Relaxed structures from a DFT study of an N vacancy near the interface of Si3N4 on the polar faces of GaN

They can include metastable forms and reference structures, such as a clean host or a free molecule. Learned potentials proposed many of the starting structures, and made any amorphous part.

A periodic cell (Ga150H42N291Si100, net moment 1 μB), relaxed in HSE06:
583
Lattice="11.0371 11.4701 0 -11.9201 11.4701 0 -0.2932 -0.2245 23.9293" pbc="T T T"
H -4.237 10.3 0.025
H 7.261 10.292 0.019
N -1.755 12.7 0.445
N 9.724 12.707 0.448
N 0.033 6.633 0.536
N -0.407 18.098 0.542
N -2.293 4.41 0.683
N -2.732 15.872 0.686
N 0.767 3.571 0.833
N 2.169 8.859 0.834
N -0.938 9.636 0.79
N -7.169 11.091 0.779
N 4.311 11.087 0.765
N -4.922 13.435 0.819
N 6.557 13.438 0.816
N -8.075 14.187 0.839
N 3.402 14.184 0.83
N 0.326 15.035 0.831
N -5.782 16.452 0.762
N 5.694 16.453 0.761
N 1.727 20.329 0.84
N -1.378 21.107 0.792
N 3.06 5.778 0.884
N -3.172 7.359 0.929
N -6.212 8.079 0.902
N 5.27 8.079 0.897
N -10.231 11.905 0.86
N 1.247 11.903 0.858
N 2.617 17.247 0.885
N -3.61 18.827 0.932
N -4.059 10.402 1.012
N 7.423 10.402 1.007
Ga -2.246 10.972 1.319
Ga 9.235 10.974 1.319
Ga -3.176 13.968 1.253
Ga 8.301 13.974 1.254
Ga 0.407 1.685 1.361
Ga -0.525 4.878 1.412
Ga 4.758 6.262 1.415
Ga 1.783 7.031 1.364
Ga -1.342 7.841 1.35
Ga 0.842 10.183 1.392
Ga 6.093 11.74 1.443
Ga 2.939 12.372 1.446
Ga -0.035 13.151 1.36
Ga -6.224 14.645 1.409
Ga 5.252 14.645 1.407
Ga -0.963 16.343 1.414
Ga 4.314 17.732 1.419
Ga 1.342 18.5 1.37
Ga -1.781 19.31 1.353
Ga 0.402 21.654 1.396
Ga 2.586 4.084 1.466
Ga -3.631 5.564 1.458
Ga -7.56 9.34 1.496
Ga 3.92 9.34 1.488
Ga -5.387 11.741 1.454
Ga -8.541 12.374 1.454
Ga 2.145 15.551 1.464
Ga -4.068 17.031 1.458
Ga -4.478 8.615 1.565
Ga 7.004 8.616 1.562
N 0.355 1.743 3.339
N -0.512 4.834 3.335
N -1.374 7.846 3.313
N -2.26 10.937 3.3
N 9.22 10.939 3.3
N -0.087 13.213 3.338
N -3.121 13.974 3.273
N 8.356 13.977 3.271
N -0.952 16.302 3.337
N -1.813 19.316 3.315
N 2.569 4 3.408
N -3.605 5.55 3.38
N 4.817 6.317 3.385
N 1.689 7.09 3.35
N -7.57 9.364 3.416
N 3.909 9.365 3.408
N 0.813 10.123 3.365
N -5.388 11.664 3.406
N 6.092 11.665 3.398
N -8.444 12.417 3.406
N 3.035 12.419 3.4
N -6.266 14.731 3.37
N 5.211 14.732 3.369
N 2.128 15.47 3.408
N -4.043 17.019 3.38
N 4.373 17.787 3.39
N 1.249 18.56 3.357
N 0.373 21.593 3.368
N -4.477 8.612 3.468
N 7.004 8.613 3.465
Ga 0.801 3.511 3.997
Ga -2.268 4.269 3.981
Ga 3.023 5.806 3.975
Ga -0.053 6.601 4.016
Ga -3.128 7.334 4.019
Ga 2.121 8.862 4.018
Ga -0.949 9.646 3.977
Ga -4.023 10.426 4.011
Ga 7.456 10.428 4.006
Ga -10.238 11.922 3.986
Ga 1.242 11.922 3.982
Ga -1.828 12.706 3.993
Ga 9.65 12.708 3.992
Ga -4.907 13.465 3.956
Ga 6.57 13.467 3.953
Ga -8.02 14.203 4.027
Ga 3.459 14.204 4.028
Ga 0.361 14.979 3.999
Ga -2.707 15.737 3.982
Ga -5.817 16.499 4.018
Ga 5.66 16.5 4.022
Ga 2.581 17.275 3.983
Ga -0.494 18.07 4.019
Ga -3.568 18.804 4.017
Ga 1.679 20.331 4.027
Ga -1.39 21.117 3.978
Ga -6.251 8.082 4.062
Ga 5.229 8.084 4.054
Ga -7.136 11.156 4.059
Ga 4.344 11.158 4.052
N -2.267 4.274 5.934
N 3.016 5.803 5.941
N -0.954 9.644 5.937
N -4.915 13.453 5.929
N 6.563 13.457 5.928
N -2.706 15.742 5.935
N -1.395 21.115 5.938
N -1.389 1.222 5.956
N 0.805 3.509 5.953
N -0.07 6.581 5.962
N -3.139 7.342 5.961
N -6.256 8.093 5.997
N 5.223 8.095 5.988
N -9.353 8.871 5.977
N 2.126 8.873 5.966
N -4.027 10.411 5.963
N 7.452 10.413 5.959
N -7.139 11.155 6.003
N 4.34 11.159 5.995
N -10.236 11.924 5.961
N 1.244 11.927 5.958
N -1.829 12.69 5.957
N -8.022 14.209 5.977
N 3.457 14.212 5.979
N 0.365 14.98 5.956
N -5.808 16.499 5.96
N 5.669 16.502 5.965
N 2.575 17.274 5.952
N -0.511 18.051 5.966
N -3.579 18.811 5.959
Ga 0.377 1.73 6.621
Ga -2.72 2.492 6.583
Ga 2.573 4.022 6.595
Ga -0.503 4.787 6.591
Ga -3.599 5.551 6.566
Ga 4.778 6.296 6.588
Ga 1.709 7.083 6.59
Ga -1.379 7.875 6.602
Ga -4.479 8.622 6.58
Ga 7 8.623 6.572
Ga -7.589 9.368 6.618
Ga 3.89 9.372 6.605
Ga -10.674 10.149 6.623
Ga 0.806 10.15 6.616
Ga -2.266 10.908 6.611
Ga 9.214 10.91 6.609
Ga -5.364 11.675 6.6
Ga 6.115 11.679 6.595
Ga -8.478 12.432 6.622
Ga 3.002 12.434 6.62
Ga -0.064 13.2 6.623
Ga -3.16 13.958 6.582
Ga -6.251 14.708 6.586
Ga 5.229 14.712 6.592
Ga 2.132 15.493 6.604
Ga -0.942 16.258 6.594
Ga -4.039 17.019 6.561
Ga 4.336 17.767 6.604
Ga 1.265 18.552 6.602
Ga -1.82 19.346 6.602
N -2.726 2.496 8.537
N -0.493 4.789 8.543
N -3.606 5.562 8.504
N 4.777 6.283 8.533
N 1.71 7.086 8.532
N -4.49 8.623 8.525
N 6.989 8.625 8.517
N 3.883 9.358 8.543
N -3.167 13.959 8.535
N -6.261 14.698 8.537
N 5.219 14.705 8.545
N -0.933 16.262 8.548
N -4.048 17.028 8.5
N 1.262 18.555 8.548
N 0.384 1.726 8.594
N 2.571 4.015 8.554
N -6.701 6.285 8.554
N -1.376 7.9 8.552
N -7.596 9.351 8.558
N -10.671 10.143 8.597
N 0.81 10.146 8.588
N -2.27 10.903 8.572
N 9.213 10.906 8.571
N -5.379 11.659 8.562
N 6.101 11.665 8.556
N -8.481 12.43 8.577
N 3 12.435 8.577
N -0.057 13.198 8.597
N 2.129 15.488 8.565
N -1.819 19.372 8.553
Ga -2.28 4.299 9.129
Ga -0.059 6.598 9.139
Ga -3.151 7.351 9.124
Ga -6.252 8.078 9.146
Ga 5.22 8.076 9.121
Ga -2.718 15.76 9.12
Ga -5.808 16.48 9.14
Ga -3.592 18.819 9.111
Ga -1.397 1.227 9.191
Ga 0.828 3.512 9.237
Ga -5.358 5.014 9.161
Ga 3.005 5.796 9.195
Ga -9.354 8.855 9.231
Ga 2.127 8.857 9.217
Ga -4.041 10.393 9.191
Ga 7.439 10.399 9.178
Ga -7.166 11.136 9.179
Ga 4.315 11.139 9.174
Ga -1.838 12.692 9.192
Ga -4.934 13.444 9.185
Ga 6.546 13.448 9.188
Ga -8.031 14.215 9.212
Ga 3.45 14.219 9.219
Ga 0.385 14.984 9.246
Ga 2.56 17.27 9.211
Ga -0.509 18.072 9.156
Ga -0.937 9.675 9.283
Ga -10.221 11.908 9.282
Ga 1.261 11.909 9.28
Ga -1.382 21.143 9.291
N -3.142 7.372 11.039
N -2.724 15.791 11.044
N -3.591 18.832 11.028
N -1.42 1.242 11.13
N -2.286 4.338 11.053
N -5.346 4.979 11.113
N 2.995 5.797 11.141
N -0.065 6.631 11.059
N -6.242 8.04 11.084
N 5.224 8.035 11.053
N 7.428 10.393 11.146
N -7.206 11.082 11.116
N 4.279 11.086 11.112
N -1.86 12.702 11.133
N -5.804 16.441 11.088
N -0.533 18.112 11.084
N 0.822 3.526 11.233
N -9.347 8.828 11.192
N 2.139 8.828 11.175
N -4.055 10.387 11.162
N -4.934 13.424 11.154
N 6.547 13.429 11.158
N -8.034 14.218 11.168
N 3.447 14.225 11.176
N 0.375 14.999 11.246
N 2.544 17.276 11.16
N -0.928 9.735 11.317
N -10.213 11.891 11.262
N 1.272 11.892 11.259
N -1.379 21.201 11.336
Ga -2.708 2.562 11.697
Ga -0.523 4.864 11.652
Ga -3.614 5.618 11.718
Ga -6.693 6.244 11.713
Ga 4.787 6.245 11.702
Ga -1.394 7.89 11.733
Ga -4.489 8.579 11.709
Ga 6.975 8.583 11.654
Ga 3.925 9.274 11.74
Ga -5.451 11.62 11.718
Ga 6.034 11.621 11.714
Ga -3.151 14.018 11.695
Ga -0.974 16.337 11.665
Ga -4.068 17.061 11.664
Ga 0.347 1.712 11.845
Ga 1.669 7.048 11.817
Ga -7.559 9.272 11.755
Ga -0.094 13.176 11.848
Ga -6.265 14.677 11.769
Ga 5.219 14.681 11.78
Ga 1.205 18.522 11.84
Ga -1.871 19.369 11.768
Ga 2.598 4.047 11.92
Ga -2.354 10.99 11.863
Ga 9.123 11.002 11.863
Ga -8.439 12.425 11.861
Ga 3.044 12.426 11.861
Ga 2.153 15.519 11.93
Ga -10.56 10.105 12.017
Ga 0.927 10.1 12.006
H 0.208 1.523 13.389
H -8.189 12.572 13.444
H 3.302 12.56 13.442
H -0.229 12.977 13.391
N -2.524 2.948 13.55
N 6.929 8.259 13.528
N -2.956 14.391 13.547
N -0.682 5.197 13.586
N -3.397 5.765 13.633
N -6.469 6.081 13.607
N 4.995 6.089 13.6
N -1.491 7.809 13.631
N -4.507 8.265 13.598
N -5.814 11.473 13.553
N 5.696 11.464 13.553
N -1.161 16.687 13.602
N -3.898 17.162 13.577
N 1.397 7.128 13.742
N 4.056 8.669 13.739
N -2.045 19.286 13.695
N 2.944 4.264 13.798
N -7.444 8.658 13.75
N 2.496 15.744 13.807
N 0.886 18.625 13.762
N -2.891 11.448 13.945
N 8.621 11.47 13.923
N -6.347 14.588 13.868
N 5.136 14.585 13.883
H -0.016 4.534 14.009
N -9.926 9.823 13.979
N 1.576 9.806 13.957
H -0.482 16.037 14.026
Si -2.321 4.569 14.079
H -7.238 9.59 14.137
H 4.263 9.605 14.118
H -5.379 14.847 14.084
H 6.103 14.851 14.095
Si -2.786 16.014 14.068
Si -3.654 18.795 14.1
Si -3.085 7.406 14.152
Si -5.996 7.591 14.199
Si 5.477 7.595 14.197
Si -0.222 6.833 14.264
Si -0.736 18.332 14.303
Si -7.374 16.103 14.355
Si 4.1 16.103 14.367
H 0.458 2.656 14.472
Si 2.394 8.328 14.481
H -2.154 10.95 14.491
H 9.352 10.974 14.474
H -0.001 14.129 14.457
Si 1.911 19.808 14.499
Si -4.52 11.168 14.622
Si 7.003 11.165 14.612
Si -6.308 12.799 14.588
Si 5.198 12.788 14.591
Si -3.069 13.163 14.716
Si 8.42 13.184 14.712
N 0.556 3.405 15.159
N 0.101 14.869 15.154
Si 2.178 3.91 15.274
Si -10.576 10.608 15.282
Si 0.919 10.59 15.255
N -4.653 12.833 15.285
N 6.847 12.826 15.286
Si 1.723 15.377 15.28
N -10.405 12.288 15.517
N 1.106 12.265 15.515
N -2.269 4.322 15.745
N -0.78 10.64 15.683
N -2.734 15.787 15.737
N -1.232 22.105 15.747
N -1.367 1.837 15.917
N -5.791 7.639 15.908
N 5.784 7.632 15.899
N -3.014 7.849 15.858
N 6.715 10.126 15.912
N -4.893 10.165 15.928
N -7.259 11.932 15.907
N 4.261 11.918 15.903
N -1.809 13.295 15.915
N -8.551 14.211 15.85
N 2.927 14.206 15.851
N -0.389 6.784 16.013
N -0.911 18.317 16.044
N -7.215 16.297 16.083
N 4.237 16.306 16.095
Si -0.859 3.463 16.176
N -8.686 8.046 16.185
N 2.871 8.032 16.16
Si -1.318 14.928 16.169
Si -0.094 0.81 16.311
Si -0.519 12.268 16.285
Si -8.896 12.649 16.285
Si 2.611 12.636 16.283
H -2.862 16.59 16.339
H -2.434 5.108 16.358
N 1.955 5.258 16.405
Si 7.253 8.505 16.378
Si -4.445 8.579 16.44
N 1.471 16.732 16.405
Si -1.671 7.582 16.896
Si -7.108 7.921 16.903
Si 4.461 7.922 16.897
N 1.322 10.004 16.887
N -10.133 10.083 16.924
Si 5.353 10.826 16.9
Si -6.203 10.861 16.922
H 5.969 13.523 17.048
Si -7.385 14.81 16.984
Si 4.085 14.814 16.989
Si -2.168 19.215 16.968
H -5.503 13.52 17.064
Si 3.455 5.402 17.198
Si 0.497 5.752 17.154
Si 2.971 16.865 17.208
Si 0.007 17.249 17.154
Si -0.329 10.189 17.301
Si -0.736 21.705 17.372
N -7.219 9.566 17.535
N 4.304 9.564 17.513
N -0.406 4.217 17.616
Si 2.563 9.147 17.58
Si -8.95 9.169 17.625
N -0.882 15.705 17.603
N -6.229 13.823 17.717
N 5.248 13.821 17.709
H -4.663 6.057 17.847
N -1.162 8.912 17.931
N -9.308 12.835 17.932
N 2.174 12.816 17.928
H -5.119 17.526 17.862
N -0.11 0.354 18.041
N -0.56 11.778 18.005
N -2.071 6.435 18.092
N 4.099 6.697 18.094
N 7.128 8.744 18.134
N -2.546 17.961 18.09
N 3.605 18.167 18.104
N -1.481 20.416 18.063
N 3.508 4.012 18.203
N -4.388 8.765 18.153
N -5.071 11.587 18.173
N 6.445 11.578 18.159
N 3.044 15.472 18.203
H 1.643 12.068 18.345
H -9.818 12.084 18.369
N 0.612 6.75 18.585
N 0.162 18.214 18.597
H -3.168 13.608 18.674
H 8.287 13.624 18.727
Si -3.542 5.998 18.8
Si -3.992 17.471 18.809
Si 7.411 10.344 18.863
Si -4.104 10.359 18.876
Si -9.232 14.209 18.941
Si 2.231 14.193 18.94
Si -1.858 15.365 19.049
N -1.824 2.22 19.136
Si -1.411 3.899 19.054
Si -6.011 12.748 19.15
Si 5.487 12.736 19.131
N -2.256 13.678 19.114
N -3.117 4.433 19.34
N 2.141 8.843 19.318
N -3.56 15.902 19.33
Si -1.101 0.703 19.444
Si -0.901 6.519 19.376
N -9.38 8.855 19.355
Si -1.54 12.154 19.416
Si -1.362 18.006 19.374
N -2.492 10.674 19.489
N 9.002 10.685 19.528
Si -1.361 9.298 19.628
Si -4.972 8.125 19.718
Si 6.523 8.122 19.706
Si -1.772 20.796 19.729
Si 4.295 6.279 19.817
Si 3.833 17.746 19.823
Si 1.619 7.269 19.927
N 4.554 11.409 19.935
Si 1.159 18.733 19.946
N 1.316 3.037 19.97
N -6.932 11.403 19.956
N 0.848 14.497 19.956
N -0.537 4.984 20.077
N -8.091 13.766 20.122
N 3.362 13.772 20.134
N -0.997 16.46 20.071
N -6.481 16.373 20.18
N 4.989 16.373 20.172
N 2.579 5.866 20.262
N -3.975 6.862 20.251
N -1.577 7.779 20.316
N -6.579 7.926 20.268
N 4.914 7.927 20.259
N -4.83 9.753 20.316
N 6.659 9.752 20.297
N 5.961 13.95 20.346
N 2.124 17.329 20.271
N -4.417 18.325 20.266
N -2.015 19.252 20.349
Si -4.364 4.048 20.433
N -5.51 13.951 20.36
Si -4.801 15.519 20.435
N -9.767 11.793 20.507
N 1.712 11.788 20.497
Si 1.137 4.665 20.61
N -0.007 9.887 20.564
Si -9.746 10.067 20.613
Si 1.739 10.062 20.555
Si 0.678 16.128 20.604
N -0.448 21.364 20.714
Si -6.684 9.742 20.805
Si 4.801 9.741 20.782
Si -8.134 12.206 20.801
Si 3.347 12.203 20.79
Si -7.011 14.835 20.76
Si 4.46 14.833 20.751
Si 0.7 13.068 21.047
Si 1.148 1.609 21.055
H -0.362 10.697 21.086
N -0.918 12.399 21.136
N -0.472 0.95 21.151
H -0.787 22.194 21.212
Si -2.78 7.375 21.468
N 0.705 7.364 21.541
H 0.161 8.223 21.488
Si -3.225 18.84 21.483
H -0.259 19.696 21.536
N 3.16 9.89 21.649
N 0.267 18.823 21.563
N -8.321 9.888 21.683
Si -4.204 10.092 21.914
Si 7.275 10.097 21.902
N -3.539 11.747 22.149
N -4.109 4.299 22.171
N 7.94 11.754 22.152
N -4.548 15.767 22.174
N 0.784 4.834 22.32
N -3.269 8.743 22.324
N 8.204 8.747 22.326
N 0.33 16.292 22.315
N -1.928 6.028 22.358
N -5.933 10.152 22.402
N 5.546 10.153 22.382
N -7.392 15.103 22.416
N 4.089 15.099 22.412
N -2.373 17.491 22.371
Si -1.662 1.264 22.512
N 1.689 2.309 22.54
N -1.349 3.039 22.529
H -4.343 12.292 22.478
H 7.137 12.291 22.495
N -7.834 12.41 22.477
N 3.645 12.406 22.466
Si -2.103 12.722 22.503
N 1.243 13.769 22.531
N -1.793 14.495 22.524
H -5.981 6.114 22.562
H 5.503 6.117 22.565
Si -0.161 6.237 22.638
Si -0.606 17.698 22.645
Si -2.504 4.398 22.837
Si -2.944 15.86 22.84
Si 4.067 10.826 22.942
Si -6.123 16.189 22.94
Si 5.352 16.187 22.939
Si 0.388 3.357 23.041
Si -7.41 10.832 22.96
Si -8.482 13.877 23.047
Si 2.995 13.872 23.037
Si -0.056 14.815 23.038
H 1.928 8.635 23.744
H -1.304 9.395 23.701
H -1.739 20.866 23.702
H -3.516 7.293 23.85
H -6.465 7.908 23.814
H 5.019 7.906 23.809
H 1.489 20.104 23.75
H -3.954 18.759 23.852
